Relaxed structures: Au7In3 with Sn on 7 of 18 In sites

The cell and atoms relaxed within their starting symmetry. The learned potential PET-MAD chose the sites of any additives.

The crystal (Au42In11Sn7), relaxed in r2SCAN:
60
Lattice="8.7858 0.0256 0.0179 0.0371 12.4928 0.0043 0.0035 -6.2427 10.8265" pbc="T T T"
Au 4.613 0.008 0.023
Au 8.54 0.009 0.044
Au 4.871 9.695 0.03
Sn 2.114 10.126 0.268
Au 7.817 9.745 0.402
Au 8.035 4.563 1.228
Au 2.139 4.747 1.244
Au 3.115 7.615 1.22
In 0.338 7.174 1.347
Sn 4.863 5.259 1.49
Au 6.157 7.7 1.6
In 2.132 1.411 1.869
In 6.732 -0.829 2.186
Au 7.899 1.796 2.184
Au 4.88 1.454 2.437
Au 3.989 -1.349 2.45
Au 1 -1.046 2.458
Au 8.141 9.215 3.256
Au 6.176 3.802 3.386
Au 3.137 3.472 3.647
Au 2.142 6.261 3.615
Au 7.62 6.283 3.617
Au 2.242 9.06 3.588
In 0.363 3.868 3.893
Sn 4.954 8.631 3.852
Au 0.73 1.099 4.46
Au 6.616 1.325 4.742
Au 5.769 -1.426 4.817
Au 2.693 -0.985 4.93
In 8.533 -1.473 5.349
Sn 3.898 1.428 5.333
In 0.368 7.701 5.505
Sn 4.926 4.925 5.574
Au 6.215 7.309 5.911
Au 2.211 4.976 6.093
Au 3.135 7.719 6.077
Au 8.116 5.089 6.304
In 8.48 2.386 6.835
Sn 3.942 -2.313 7.009
Au 1.249 0.015 7.21
Au 6.655 0.02 7.211
Au 5.718 2.845 7.213
Au 6.663 -2.769 7.373
Au 2.636 2.551 7.521
Au 0.76 -2.955 7.594
Au 7.937 7.266 8.265
Au 3.951 4.887 8.442
Au 4.923 7.648 8.396
Au 0.94 4.665 8.687
In 2.175 7.18 8.749
In 6.713 4.841 8.997
Au 2.612 -1.493 9.261
In 8.456 -0.897 9.405
Sn 3.839 0.969 9.401
Au 0.625 1.797 9.486
Au 6.549 1.445 9.593
Au 5.679 -1.398 9.714
In 6.669 -3.945 10.525
Au 0.876 -3.586 10.511
Au 3.882 -3.481 10.814
